Relaxed structures: Pna21 ZnGeN2(010) on I-4 Cu2ZnSnS4(100)

2 cells of ZnGeN2(010) on 1 of Cu2ZnSnS4(100), with [001] along [010]; the film is strained by +4.1% and −1.0% in the plane and −0.6% along its normal. The learned potential PET-MAD placed the film on the substrate, for up to three pairs of terminations. DFT then relaxed up to 6 Å on each side of the interface, with the rest of the substrate held and the rest of the film rigid, and the same atoms of each slab alone.

The interface (18 Cu, 24 Ge, 48 N, 36 S, 9 Sn and 33 Zn atoms), relaxed in r2SCAN+rVV10:
168
Lattice="5.3958 0 0 0 10.7689 0 0 0 56" pbc="T T F"
S 1.843 4.797 6.617
S 3.369 6.274 6.72
Sn 2.123 8.341 7.831
Zn 5.387 5.524 8.006
Cu 2.264 3.329 8.206
Cu 0.347 10.395 8.596
S 1.499 1.409 9.139
S 4.068 4.079 9.292
S 4.008 9.297 9.304
S 1.252 6.74 9.515
Cu 2.706 5.37 10.61
Zn 2.773 10.751 10.602
Sn 0.036 2.68 10.694
Cu 5.345 8.118 10.757
S 4.066 6.667 11.961
S 1.294 9.521 11.972
S 4.011 1.289 12.087
S 1.458 4.083 12.07
Cu 0 0 13.367
Cu 2.698 2.692 13.367
Zn 0 5.385 13.367
Sn 2.698 8.077 13.367
S 1.393 1.3 14.637
S 3.968 4.085 14.672
S 1.305 6.684 14.794
S 4.125 9.469 14.76
Zn 2.698 0 16.065
Sn 0 2.692 16.065
Cu 2.698 5.385 16.065
Cu 0 8.077 16.065
S 4.091 6.684 17.335
S 1.27 9.469 17.37
S 4.003 1.3 17.492
S 1.428 4.085 17.457
Cu 0 0 18.763
Cu 2.698 2.692 18.763
Zn 0 5.385 18.763
Sn 2.698 8.077 18.763
S 1.393 1.3 20.033
S 3.968 4.085 20.068
S 1.305 6.684 20.19
S 4.125 9.469 20.155
Zn 2.698 0 21.46
Sn 0 2.692 21.46
Cu 2.698 5.385 21.46
Cu 0 8.077 21.46
S 4.091 6.684 22.731
S 1.27 9.469 22.766
S 4.003 1.3 22.888
S 1.428 4.085 22.853
Cu 0 0 24.158
Cu 2.698 2.692 24.158
Zn 0 5.385 24.158
Sn 2.698 8.077 24.158
S 1.416 1.3 25.395
S 4.029 4.025 25.504
S 4.122 9.498 25.516
S 1.235 6.698 25.576
Cu 2.575 5.268 26.739
Zn 2.697 10.763 26.846
Sn 0.052 2.596 26.91
Cu 5.334 8.112 26.884
S 3.768 6.767 27.94
S 1.282 9.536 28.084
S 1.626 3.87 28.329
S 4.029 1.256 28.404
Zn 5.377 5.45 28.894
Cu 0.088 -0.001 29.636
Sn 2.991 8.366 29.784
Cu 2.595 2.422 29.983
S 0.605 7.379 30.045
S 4.695 3.984 30.668
N 0.348 10.432 31.555
N 3.122 1.425 31.719
Zn 2.503 4.842 31.694
Zn 2.33 10.318 31.712
Ge 5.013 1.314 31.779
N 0.359 4.805 31.832
N 3.321 6.705 31.85
Ge 5.179 6.59 31.906
N 0.48 2.11 33.227
Zn 5.132 9.377 33.206
Ge 2.369 2.159 33.282
N 0.588 7.495 33.29
Ge 2.486 7.519 33.301
N 3.046 9.3 33.37
N 3.005 3.896 33.455
Zn 5.069 3.924 33.499
N 3.003 1.215 34.778
N 3.044 6.603 34.84
Zn 5.092 1.265 34.917
Ge 2.421 4.847 34.946
Zn 5.125 6.681 34.941
Ge 2.422 10.218 34.89
N 0.525 10.164 34.97
N 0.536 4.809 35.066
N 3.228 4.067 36.43
N 3.229 9.471 36.397
Zn 2.421 2.182 36.501
Ge 5.118 4.02 36.53
Zn 2.419 7.586 36.517
Ge 5.128 9.41 36.486
N 0.328 2.263 36.599
N 0.328 7.648 36.599
N 0.327 4.956 38.009
N 0.327 10.34 38.009
Ge 5.123 1.333 38.106
Zn 2.423 4.887 38.099
Ge 5.123 6.717 38.106
Zn 2.423 10.272 38.099
N 3.226 1.385 38.196
N 3.226 6.769 38.196
N 0.529 2.098 39.604
N 0.529 7.482 39.604
Ge 2.426 2.148 39.694
Zn 5.119 3.979 39.703
Ge 2.426 7.532 39.694
Zn 5.119 9.364 39.703
N 3.024 3.91 39.792
N 3.024 9.295 39.792
N 3.025 1.218 41.201
N 3.025 6.603 41.201
Zn 5.12 1.287 41.29
Ge 2.426 4.841 41.3
Zn 5.12 6.672 41.29
Ge 2.426 10.225 41.3
N 0.529 4.789 41.387
N 0.529 10.174 41.387
N 3.227 4.076 42.798
N 3.227 9.46 42.798
Zn 2.423 2.195 42.894
Ge 5.124 4.026 42.886
Zn 2.423 7.579 42.894
Ge 5.124 9.41 42.886
N 0.328 2.263 42.983
N 0.328 7.648 42.983
N 0.327 4.956 44.393
N 0.327 10.34 44.393
Ge 5.123 1.333 44.49
Zn 2.423 4.887 44.483
Ge 5.123 6.717 44.49
Zn 2.423 10.272 44.483
N 3.226 1.385 44.58
N 3.226 6.769 44.58
N 0.522 2.091 45.994
Zn 5.111 3.974 46.044
N 0.522 7.475 45.994
Zn 5.111 9.359 46.044
Ge 2.419 2.147 46.068
Ge 2.419 7.532 46.068
N 3.015 3.915 46.164
N 3.015 9.299 46.164
N 3.02 1.218 47.593
N 3.02 6.603 47.593
Zn 5.103 1.248 47.739
Ge 2.442 4.849 47.695
Zn 5.103 6.633 47.739
Ge 2.442 10.233 47.695
N 0.541 4.81 47.792
N 0.541 10.194 47.792
Ge 5.024 3.729 48.971
Ge 5.024 9.114 48.971
Zn 2.237 2.321 49.115
N 3.258 4.007 49.126
Zn 2.237 7.706 49.115
N 3.258 9.392 49.126
N 0.36 2.197 49.406
N 0.36 7.582 49.406

The strained slab of Pna21 ZnGeN2(010) alone (24 Ge, 48 N and 24 Zn atoms), relaxed in r2SCAN+rVV10:
96
Lattice="5.3958 0 0 0 10.7689 0 0 0 32" pbc="T T F"
N 0.351 4.878 7.091
N 0.351 10.262 7.091
N 3.253 1.306 7.38
Zn 2.234 4.999 7.382
N 3.253 6.691 7.38
Zn 2.234 10.384 7.382
Ge 5.023 1.035 7.516
Ge 5.023 6.419 7.516
N 0.535 2.113 8.715
N 0.535 7.497 8.715
Ge 2.435 2.15 8.804
Zn 5.098 3.938 8.757
Ge 2.435 7.534 8.804
Zn 5.098 9.322 8.757
N 3.024 3.904 8.911
N 3.024 9.288 8.911
N 3.012 1.22 10.341
N 3.012 6.604 10.341
Zn 5.107 1.279 10.441
Ge 2.417 4.838 10.43
Zn 5.107 6.664 10.441
Ge 2.417 10.222 10.43
N 0.522 4.78 10.503
N 0.522 10.165 10.503
N 3.223 4.071 11.921
N 3.223 9.456 11.921
Zn 2.412 2.19 12.022
Ge 5.119 4.022 11.999
Zn 2.412 7.575 12.022
Ge 5.119 9.407 11.999
N 0.321 2.259 12.102
N 0.321 7.643 12.102
N 0.321 4.951 13.511
N 0.321 10.336 13.511
Ge 5.117 1.329 13.608
Zn 2.417 4.883 13.601
Ge 5.117 6.713 13.608
Zn 2.417 10.268 13.601
N 3.22 1.381 13.698
N 3.22 6.765 13.698
N 0.523 2.094 15.106
N 0.523 7.478 15.106
Ge 2.42 2.144 15.197
Zn 5.113 3.975 15.205
Ge 2.42 7.528 15.197
Zn 5.113 9.359 15.205
N 3.018 3.906 15.295
N 3.018 9.291 15.295
N 3.019 1.214 16.704
N 3.019 6.598 16.704
Zn 5.114 1.283 16.793
Ge 2.42 4.837 16.802
Zn 5.114 6.667 16.793
Ge 2.42 10.221 16.802
N 0.523 4.785 16.889
N 0.523 10.169 16.889
N 3.221 4.072 18.3
N 3.221 9.456 18.3
Zn 2.417 2.191 18.396
Ge 5.118 4.021 18.388
Zn 2.417 7.575 18.396
Ge 5.118 9.406 18.388
N 0.321 2.259 18.486
N 0.321 7.643 18.486
N 0.321 4.951 19.895
N 0.321 10.336 19.895
Ge 5.117 1.329 19.992
Zn 2.417 4.883 19.985
Ge 5.117 6.713 19.992
Zn 2.417 10.268 19.985
N 3.22 1.381 20.082
N 3.22 6.765 20.082
N 0.516 2.087 21.496
Zn 5.105 3.97 21.547
N 0.516 7.471 21.496
Zn 5.105 9.355 21.547
Ge 2.413 2.143 21.57
Ge 2.413 7.528 21.57
N 3.009 3.91 21.666
N 3.009 9.295 21.666
N 3.014 1.214 23.095
N 3.014 6.599 23.095
Zn 5.097 1.244 23.241
Ge 2.436 4.845 23.197
Zn 5.097 6.629 23.241
Ge 2.436 10.229 23.197
N 0.535 4.806 23.295
N 0.535 10.19 23.295
Ge 5.018 3.725 24.474
Ge 5.018 9.11 24.474
Zn 2.231 2.317 24.617
N 3.252 4.003 24.628
Zn 2.231 7.702 24.617
N 3.252 9.387 24.628
N 0.354 2.193 24.909
N 0.354 7.577 24.909

The interface (18 Cu, 24 Ge, 48 N, 36 S, 9 Sn and 33 Zn atoms), relaxed in r2SCAN+rVV10:
168
Lattice="5.3958 0 0 0 10.7689 0 0 0 56" pbc="T T F"
S 1.843 4.797 6.511
S 3.369 6.274 6.615
Sn 2.123 8.341 7.725
Zn 5.387 5.524 7.901
Cu 2.264 3.329 8.1
Cu 0.347 10.395 8.49
S 1.499 1.409 9.033
S 4.068 4.079 9.186
S 4.008 9.297 9.198
S 1.252 6.74 9.409
Cu 2.706 5.37 10.504
Zn 2.773 10.751 10.497
Sn 0.036 2.68 10.588
Cu 5.345 8.118 10.651
S 4.066 6.667 11.856
S 1.294 9.521 11.866
S 4.011 1.289 11.982
S 1.458 4.083 11.964
Cu 0 0 13.261
Cu 2.698 2.692 13.261
Zn 0 5.385 13.261
Sn 2.698 8.077 13.261
S 1.393 1.3 14.532
S 3.968 4.085 14.566
S 1.305 6.684 14.689
S 4.125 9.469 14.654
Zn 2.698 0 15.959
Sn 0 2.692 15.959
Cu 2.698 5.385 15.959
Cu 0 8.077 15.959
S 4.091 6.684 17.23
S 1.27 9.469 17.264
S 4.003 1.3 17.386
S 1.428 4.085 17.352
Cu 0 0 18.657
Cu 2.698 2.692 18.657
Zn 0 5.385 18.657
Sn 2.698 8.077 18.657
S 1.393 1.3 19.927
S 3.968 4.085 19.962
S 4.125 9.469 20.05
S 1.305 6.684 20.084
Zn 2.698 0 21.355
Sn 0 2.692 21.355
Cu 2.698 5.385 21.355
Cu 0 8.077 21.355
S 4.091 6.684 22.625
S 1.428 4.085 22.748
S 1.27 9.469 22.66
S 4.003 1.3 22.782
Cu 0 0 24.053
Cu 2.698 2.692 24.053
Zn 0 5.385 24.053
Sn 2.698 8.077 24.053
S 1.411 1.253 25.303
S 3.985 4.03 25.352
S 4.056 9.574 25.449
S 1.268 6.744 25.477
Sn 5.288 2.487 26.721
Cu 2.645 5.323 26.659
Cu 0.153 8.355 26.734
Zn 2.622 0.034 26.877
S 4.017 6.91 27.617
S 1.411 3.848 28.005
S 3.972 1.272 28.333
S 1.214 9.624 28.36
Zn 0.036 5.598 28.708
Sn 3.151 8.399 29.473
Cu 0.048 0.131 29.919
S 1.995 6.153 29.873
Cu 1.476 3.415 30.209
S 4.644 4.73 30.724
N 4.82 0.887 31.66
Zn 4.02 2.705 31.826
N 4.83 6.102 31.849
Ge 1.21 0.953 31.939
N 1.987 2.63 31.923
Ge 1.294 6.391 31.936
Zn 3.938 7.937 32.007
N 1.941 8.075 32.114
Zn 4.016 0.01 33.314
N 1.946 5.329 33.339
N 1.938 10.751 33.339
Ge 1.335 3.583 33.432
Zn 3.998 5.356 33.526
N 4.81 8.897 33.545
Ge 1.315 8.998 33.514
N 4.85 3.495 33.566
N 2.145 2.819 34.935
Ge 4.04 2.734 35.041
N 2.116 8.223 35.018
Zn 1.321 0.957 35.068
N 4.626 0.967 35.106
Zn 1.324 6.326 35.054
Ge 4.006 8.152 35.068
N 4.623 6.392 35.156
N 4.63 3.681 36.548
Ge 4.029 0.068 36.636
Zn 1.328 3.622 36.625
N 4.63 9.08 36.557
N 2.132 0.123 36.729
Ge 4.027 5.443 36.653
N 2.132 5.507 36.729
Zn 1.311 9.016 36.668
N 4.83 0.836 38.138
N 4.83 6.221 38.138
Ge 1.332 0.886 38.228
Zn 4.024 2.717 38.236
Ge 1.332 6.271 38.228
Zn 4.024 8.102 38.236
N 1.93 2.648 38.326
N 1.93 8.033 38.326
N 1.931 5.341 39.735
N 1.931 10.725 39.735
Zn 4.026 0.025 39.824
Ge 1.332 3.579 39.834
Zn 4.026 5.41 39.824
Ge 1.332 8.963 39.834
N 4.831 3.527 39.92
N 4.831 8.912 39.92
N 2.133 2.814 41.332
N 2.133 8.198 41.332
Zn 1.329 0.933 41.427
Ge 4.03 2.764 41.419
Zn 1.329 6.317 41.427
Ge 4.03 8.148 41.419
N 4.629 1.001 41.517
N 4.629 6.386 41.517
N 4.628 3.694 42.926
N 4.628 9.078 42.926
Ge 4.029 0.071 43.023
Zn 1.329 3.625 43.016
Ge 4.029 5.455 43.023
Zn 1.329 9.01 43.016
N 2.132 0.123 43.113
N 2.132 5.507 43.113
N 4.83 0.836 44.522
N 4.83 6.221 44.522
Ge 1.332 0.886 44.612
Zn 4.024 2.717 44.62
Ge 1.332 6.271 44.612
Zn 4.024 8.102 44.62
N 1.93 2.648 44.71
N 1.93 8.033 44.71
N 1.922 5.35 46.126
N 1.922 10.735 46.126
Zn 4.013 0.008 46.164
Ge 1.327 3.583 46.203
Zn 4.013 5.393 46.164
Ge 1.327 8.968 46.203
N 4.823 3.512 46.301
N 4.823 8.897 46.301
N 2.123 2.826 47.718
N 2.123 8.21 47.718
Ge 4.016 2.75 47.816
Ge 4.016 8.134 47.816
Zn 1.316 0.975 47.883
N 4.649 1.011 47.934
Zn 1.316 6.36 47.883
N 4.649 6.396 47.934
Ge 3.796 5.283 49.12
Ge 3.796 10.668 49.12
Zn 1.182 3.866 49.206
Zn 1.182 9.251 49.206
N 4.652 3.703 49.281
N 4.652 9.087 49.281
N 2.115 0.128 49.501
N 2.115 5.513 49.501

The strained slab of Pna21 ZnGeN2(010) alone (24 Ge, 48 N and 24 Zn atoms), relaxed in r2SCAN+rVV10:
96
Lattice="5.3958 0 0 0 10.7689 0 0 0 32" pbc="T T F"
N 4.815 0.835 7.133
N 4.815 6.22 7.133
Zn 3.897 2.495 7.412
N 1.965 2.64 7.355
Zn 3.897 7.879 7.412
N 1.965 8.024 7.355
Ge 1.109 1.056 7.494
Ge 1.109 6.44 7.494
N 1.957 5.333 8.704
Zn 4.019 5.367 8.738
N 1.957 10.717 8.704
Zn 4.019 10.751 8.738
Ge 1.328 3.592 8.813
Ge 1.328 8.977 8.813
N 4.833 3.524 8.92
N 4.833 8.908 8.92
N 2.134 2.832 10.334
N 2.134 8.216 10.334
Ge 4.032 2.758 10.425
Ge 4.032 8.142 10.425
Zn 1.327 0.951 10.454
N 4.631 0.993 10.504
Zn 1.327 6.336 10.454
N 4.631 6.378 10.504
N 4.636 3.693 11.926
N 4.636 9.077 11.925
Ge 4.039 0.069 12.01
Zn 1.329 3.626 12.009
Ge 4.039 5.454 12.01
Zn 1.329 9.01 12.009
N 2.14 0.124 12.102
N 2.14 5.508 12.102
N 4.839 0.837 13.51
N 4.839 6.221 13.51
Ge 1.34 0.887 13.601
Zn 4.033 2.718 13.609
Ge 1.34 6.271 13.601
Zn 4.033 8.102 13.609
N 1.939 2.649 13.699
N 1.939 8.034 13.699
N 1.94 5.341 15.107
N 1.94 10.726 15.107
Zn 4.034 0.026 15.196
Ge 1.341 3.58 15.206
Zn 4.034 5.41 15.196
Ge 1.341 8.964 15.206
N 4.839 3.528 15.293
N 4.839 8.912 15.293
N 2.141 2.815 16.704
N 2.141 8.199 16.704
Zn 1.338 0.934 16.8
Ge 4.038 2.764 16.792
Zn 1.338 6.318 16.8
Ge 4.038 8.149 16.792
N 4.638 1.002 16.89
N 4.638 6.386 16.89
N 4.637 3.694 18.299
N 4.637 9.079 18.299
Ge 4.038 0.072 18.396
Zn 1.337 3.626 18.389
Ge 4.038 5.456 18.396
Zn 1.337 9.011 18.389
N 2.14 0.124 18.486
N 2.14 5.508 18.486
N 4.839 0.837 19.894
N 4.839 6.221 19.894
Ge 1.34 0.887 19.985
Zn 4.033 2.718 19.993
Ge 1.34 6.271 19.985
Zn 4.033 8.102 19.993
N 1.939 2.649 20.083
N 1.939 8.034 20.083
Zn 4.021 0.009 21.536
N 1.931 5.351 21.499
Zn 4.021 5.393 21.536
N 1.931 10.735 21.499
Ge 1.335 3.584 21.576
Ge 1.335 8.969 21.576
N 4.831 3.513 21.674
N 4.831 8.898 21.674
N 2.131 2.826 23.091
N 2.131 8.211 23.091
Ge 4.024 2.751 23.189
Ge 4.024 8.135 23.189
Zn 1.325 0.976 23.255
N 4.657 1.012 23.306
Zn 1.325 6.361 23.255
N 4.657 6.397 23.306
Ge 3.805 5.284 24.493
Ge 3.805 10.668 24.493
Zn 1.191 3.867 24.579
Zn 1.191 9.251 24.579
N 4.661 3.703 24.653
N 4.661 9.088 24.653
N 2.124 0.129 24.874
N 2.124 5.513 24.874

The interface (18 Cu, 24 Ge, 48 N, 36 S, 9 Sn and 33 Zn atoms), relaxed in r2SCAN+rVV10:
168
Lattice="5.3958 0 0 0 10.7689 0 0 0 57.6" pbc="T T F"
S 1.429 9.623 7
S 3.938 6.584 7.064
Sn 2.661 8.156 8.313
Cu 0.255 10.191 8.706
Zn 5.148 5.97 8.764
Cu 2.686 2.675 9.531
S 1.24 1.166 9.858
S 4.138 4.163 9.91
S 1.423 6.748 10.008
S 4.058 9.38 9.988
Cu 2.729 5.372 11.285
Cu 0.019 8.05 11.269
Zn 2.709 10.719 11.282
Sn 0.029 2.676 11.373
S 4.102 6.687 12.584
S 1.262 9.462 12.622
S 3.975 1.28 12.747
S 1.463 4.11 12.719
Cu 0 0 14.011
Cu 2.698 2.692 14.011
Zn 0 5.385 14.011
Sn 2.698 8.077 14.011
S 1.393 1.3 15.281
S 3.968 4.085 15.316
S 1.305 6.684 15.438
S 4.125 9.469 15.404
Zn 2.698 0 16.709
Sn 0 2.692 16.709
Cu 2.698 5.385 16.709
Cu 0 8.077 16.709
S 4.091 6.684 17.979
S 1.27 9.469 18.014
S 4.003 1.3 18.136
S 1.428 4.085 18.102
Cu 0 0 19.407
Cu 2.698 2.692 19.407
Zn 0 5.385 19.407
Sn 2.698 8.077 19.407
S 1.393 1.3 20.677
S 3.968 4.085 20.712
S 1.305 6.684 20.834
S 4.125 9.469 20.799
Zn 2.698 0 22.105
Sn 0 2.692 22.105
Cu 2.698 5.385 22.105
Cu 0 8.077 22.105
S 4.091 6.684 23.375
S 1.27 9.469 23.41
S 4.003 1.3 23.532
S 1.428 4.085 23.497
Cu 0 0 24.802
Cu 2.698 2.692 24.802
Zn 0 5.385 24.802
Sn 2.698 8.077 24.802
S 1.408 1.264 26.054
S 3.944 4.112 26.114
S 1.302 6.679 26.239
S 4.15 9.478 26.174
Sn 5.335 2.618 27.431
Zn 2.771 0.026 27.517
Cu 5.392 8.071 27.524
Cu 2.736 5.422 27.57
S 1.369 3.983 28.845
S 3.926 6.929 28.794
S 1.407 9.403 28.777
S 3.888 1.465 28.962
Cu 5.198 10.6 29.562
Zn 0.151 5.784 29.681
Sn 2.475 8.286 30.71
Cu 1.626 3.551 31.023
S 1.857 5.915 31.169
S 4.252 9.781 31.391
N 1.8 3.097 32.842
N 1.697 8.628 32.767
Ge 5.276 8.52 32.999
Zn 2.715 1.389 33.129
N 4.647 1.411 33.134
N 4.539 6.859 33.131
Ge 0.039 3.009 33.178
Zn 2.567 6.816 33.207
N 4.646 4.126 34.398
Zn 2.578 9.4 34.438
Zn 2.582 4.051 34.47
Ge 5.227 5.902 34.528
N 4.661 9.475 34.5
Ge 5.276 0.437 34.587
N 1.773 0.501 34.659
N 1.717 5.871 34.712
N 4.471 1.235 36.082
N 4.439 6.582 36.086
Ge 2.574 1.28 36.158
N 1.969 3.049 36.211
Zn 5.269 3.109 36.174
Ge 2.55 6.664 36.18
N 1.958 8.429 36.216
Zn 5.255 8.473 36.163
N 1.959 0.346 37.651
Zn 5.265 0.407 37.748
Ge 2.554 3.97 37.74
N 1.949 5.726 37.673
Zn 5.261 5.798 37.744
Ge 2.555 9.35 37.733
N 4.452 3.913 37.83
N 4.452 9.298 37.83
N 1.754 3.2 39.238
N 1.754 8.585 39.238
Zn 2.559 1.319 39.337
Ge 5.252 3.15 39.329
Zn 2.559 6.704 39.337
Ge 5.252 8.535 39.329
N 4.654 1.388 39.427
N 4.654 6.772 39.427
N 4.653 4.08 40.836
N 4.653 9.465 40.836
Ge 5.252 0.458 40.934
Zn 2.558 4.011 40.925
Ge 5.252 5.842 40.934
Zn 2.558 9.396 40.925
N 1.753 0.509 41.021
N 1.753 5.894 41.021
N 4.451 1.222 42.432
N 4.451 6.607 42.432
Ge 2.554 1.273 42.52
Zn 5.255 3.103 42.528
Ge 2.554 6.657 42.52
Zn 5.255 8.488 42.528
N 1.955 3.035 42.618
N 1.955 8.42 42.618
N 1.956 0.343 44.027
N 1.956 5.727 44.027
Zn 5.255 0.411 44.117
Ge 2.555 3.966 44.124
Zn 5.255 5.795 44.117
Ge 2.555 9.35 44.124
N 4.452 3.913 44.214
N 4.452 9.298 44.214
N 1.754 3.2 45.622
N 1.754 8.585 45.622
Zn 2.559 1.319 45.721
Ge 5.252 3.15 45.713
Zn 2.559 6.704 45.721
Ge 5.252 8.535 45.713
N 4.654 1.388 45.811
N 4.654 6.772 45.811
N 4.661 4.071 47.227
N 4.661 9.455 47.227
Ge 5.257 0.453 47.304
Zn 2.571 4.028 47.264
Ge 5.257 5.838 47.304
Zn 2.571 9.413 47.264
N 1.761 0.524 47.402
N 1.761 5.909 47.402
N 4.461 1.211 48.819
N 4.461 6.595 48.819
Ge 2.568 1.286 48.917
Ge 2.568 6.671 48.917
N 1.935 3.025 49.034
Zn 5.268 3.061 48.984
N 1.935 8.41 49.034
Zn 5.268 8.446 48.984
Ge 2.788 4.138 50.221
Ge 2.788 9.522 50.221
Zn 0.006 0.17 50.307
Zn 0.006 5.555 50.307
N 1.932 0.334 50.381
N 1.932 5.718 50.381
N 4.469 3.908 50.602
N 4.469 9.293 50.602
